Relaxed surfaces of SrCaHf2O6 (R3)

Miller indices refer to the conventional cell with roughly a = 5.7 Å, c = 14.1 Å. A slab's termination, or an adsorbate's site, needn't be the most stable one. Unless it was free, the lattice is the bulk crystal's, which may come from another functional.

A (01-12) slab (3 Ca, 6 Hf, 18 O and 3 Sr atoms), relaxed in r2SCAN+rVV10 with the first 10 atoms held:
30
Lattice="5.7071 0 0 0 5.7405 0 0 0 25.8548" pbc="T T F"
O 3.369 2.963 11.747
O 5.318 0.041 11.751
Sr 2.854 0.246 11.826
Ca 0 3.293 11.949
O 1.189 1.822 13.376
O 1.573 4.605 13.429
Hf 0 0.206 13.81
Hf 2.854 3.053 13.793
O 4.524 4.218 13.982
O 4.002 1.309 14.108
O 2.468 2.777 7.732
O 0.521 5.703 7.749
Sr 0.089 3.252 7.823
Ca 2.701 0.501 8.018
O 4.515 1.828 9.406
O 3.963 4.771 9.367
Hf 5.698 0.203 9.683
Hf 2.848 3.089 9.693
O 1.701 1.304 9.985
O 1.11 4.131 10.075
O 0.546 0.195 15.834
O 2.468 2.977 15.845
Sr 5.674 3.084 15.884
Ca 2.935 0.368 16.068
O 4.193 4.61 17.437
O 4.385 1.689 17.549
Hf 0.108 0.194 17.743
Hf 2.817 3.089 17.759
O 1.621 1.467 18.058
O 1.286 4.331 18.112

A (01-12) slab (3 Ca, 6 Hf, 18 O and 3 Sr atoms), relaxed in r2SCAN+rVV10 with the first 10 atoms held:
30
Lattice="5.7071 0 0 0 5.7405 0 0 0 26.1151" pbc="T T F"
O 1.189 1.822 11.747
O 1.573 4.605 11.8
Hf 0 0.206 12.181
Hf 2.854 3.053 12.164
O 4.524 4.218 12.353
O 4.002 1.309 12.479
O 0.516 0.126 14.166
O 2.464 2.945 14.169
Sr 0 3.15 14.244
Ca 2.854 0.456 14.368
O 4.091 1.406 7.841
O 4.461 4.296 7.959
Hf 5.643 0.198 8.233
Hf 2.947 3.033 8.245
O 1.292 1.73 8.528
O 1.525 4.544 8.469
Ca 0.093 3.257 10.007
Sr 2.79 0.284 10.067
O 5.291 0.065 10.151
O 3.387 2.908 10.156
O 3.993 4.808 15.901
O 4.562 1.91 16.119
Hf 0.043 0.22 16.225
Hf 2.81 3.104 16.227
O 1.087 4.158 16.394
O 1.768 1.316 16.461
Ca 5.453 3.293 17.982
Sr 2.995 0.069 18.159
O 3.217 3.315 18.231
O 5.436 5.675 18.231

A (11-20) slab (4 Ca, 8 Hf, 24 O and 4 Sr atoms), relaxed in r2SCAN+rVV10 with the first 16 atoms held:
40
Lattice="5.7405 0 0 0.0665 8.0944 0 0 0 26.4305" pbc="T T F"
O 2.878 2.086 11.444
Hf 2.987 0.082 11.834
Ca 0.39 2.285 11.834
Hf 3.043 4.145 11.834
Sr 0.246 6.208 11.834
O 2.963 6.13 12.35
O 1.242 0.396 12.982
O 4.659 3.712 13.023
O 1.702 3.765 13.407
O 4.151 0.27 13.504
O 5.782 6.133 14.298
Hf 0.14 0.098 14.688
Sr 3.083 2.161 14.688
Hf 0.15 4.129 14.688
Ca 3.293 6.332 14.688
O 0.06 2.083 15.203
O 2.06 4.308 8.048
O 4.022 0.191 8.06
O 5.657 6.156 8.72
Ca 3.22 6.196 8.764
Sr 3.024 2.193 8.943
Hf 0.397 4.222 9.02
Hf 5.674 0.078 9.068
O 0.281 2.136 9.077
O 4.172 4.334 10.119
O 1.913 7.746 10.09
O 4.778 0.032 10.797
O 1.25 4.288 10.766
O 4.057 4.414 15.702
O 1.987 7.932 15.672
O 4.685 7.804 16.341
O 1.26 4.247 16.446
O 3.2 2.094 17.311
Hf 2.749 0.076 17.43
Hf 3.192 4.195 17.442
Ca 5.729 2.186 17.531
Sr 0.186 6.17 17.794
O 2.882 6.169 17.918
O 1.06 0.359 18.343
O 4.838 4.071 18.458

A (10-14) slab (4 Ca, 8 Hf, 24 O and 4 Sr atoms), relaxed in r2SCAN+rVV10 with the first 16 atoms held:
40
Lattice="5.7071 0 0 0 8.0947 0 0 0 26.4887" pbc="T T F"
Ca 2.854 2.288 11.478
Hf 0 0.099 11.71
Hf 0 4.13 11.734
Sr 2.854 6.21 11.654
O 0.516 2.083 11.806
O 5.318 6.133 11.858
O 4.043 3.703 12.961
O 1.573 7.802 13.048
O 4.524 0.257 13.44
O 1.148 4.43 13.48
Ca 0 6.312 14.348
Sr 0 2.139 14.524
Hf 2.854 0.059 14.604
Hf 2.854 4.123 14.58
O 2.464 2.063 14.728
O 3.369 6.107 14.676
O 4.68 0.125 7.875
O 0.955 4.411 7.918
O 2.583 2.117 8.732
Sr 0.038 2.125 8.759
Ca 5.568 6.221 8.765
Hf 3.043 0.121 8.904
Hf 2.623 4.205 8.876
O 3.219 6.141 8.905
O 1.13 7.875 9.917
O 4.487 3.852 10.024
O 3.942 0.405 10.613
O 1.739 4.265 10.602
O 4.658 4.001 15.577
O 1.09 7.802 15.632
O 3.981 0.287 16.334
O 1.755 4.305 16.306
O 0.331 2.098 17.259
Hf 5.513 4.075 17.317
Hf 0.21 0.027 17.355
Ca 2.715 2.078 17.404
Sr 2.931 6.126 17.542
O 5.497 6.133 17.63
O 1.858 0.079 18.347
O 3.865 3.833 18.291

A (02-21) slab (5 Ca, 10 Hf, 30 O and 5 Sr atoms), relaxed in r2SCAN+rVV10 with the first 18 atoms held:
50
Lattice="5.7071 0 0 -2.8535 9.5445 0 0 0 27.3213" pbc="T T F"
O 1.148 5.639 11.482
Hf 2.854 4.514 11.679
O 4.427 3.138 11.904
O -0.39 7.837 12.319
Sr 2.854 8.054 12.3
O 1.67 3.021 12.568
Hf 0 1.886 12.892
O 4.043 0.594 13.036
O 3.369 5.283 13.511
Ca 0 5.668 13.554
O 1.148 0.44 13.916
Hf 0 8.859 14.114
O 1.573 7.483 14.338
Sr 2.854 2.856 14.734
O -0.39 2.638 14.753
O -1.183 7.367 15.002
Hf 2.854 6.232 15.326
O 1.189 4.94 15.47
O 3.56 4.202 7.605
O 1.076 1.549 8.164
Hf 2.796 2.581 8.262
Ca 2.931 6.118 8.576
O 0.712 6.028 8.818
O 4.184 1.517 9.104
O -1.548 8.146 9.292
Hf 0.097 0.207 9.362
Sr -0.11 3.861 9.651
O 2.326 3.373 9.969
O 1.458 8.564 10.184
Hf 0.017 7.11 10.297
O -1.651 5.719 10.57
O 0.629 0.842 11.12
Ca 2.946 1.241 11.174
O 3.318 0.136 15.986
Ca 0 0.479 15.954
O 3.999 4.848 16.442
Hf 0.033 3.657 16.543
O 1.605 2.291 16.805
O 2.352 7.297 17.026
Sr -0.142 6.954 17.311
O 4.641 2.101 17.457
Hf 2.924 1.051 17.887
O -1.754 9.49 18.206
O 0.521 4.486 18.331
Ca 2.841 4.484 18.486
Hf 2.712 8.077 18.759
O 0.949 8.958 18.917
O 2.659 2.349 19.409
O 3.477 6.459 19.438
Sr 0.265 2.314 19.456
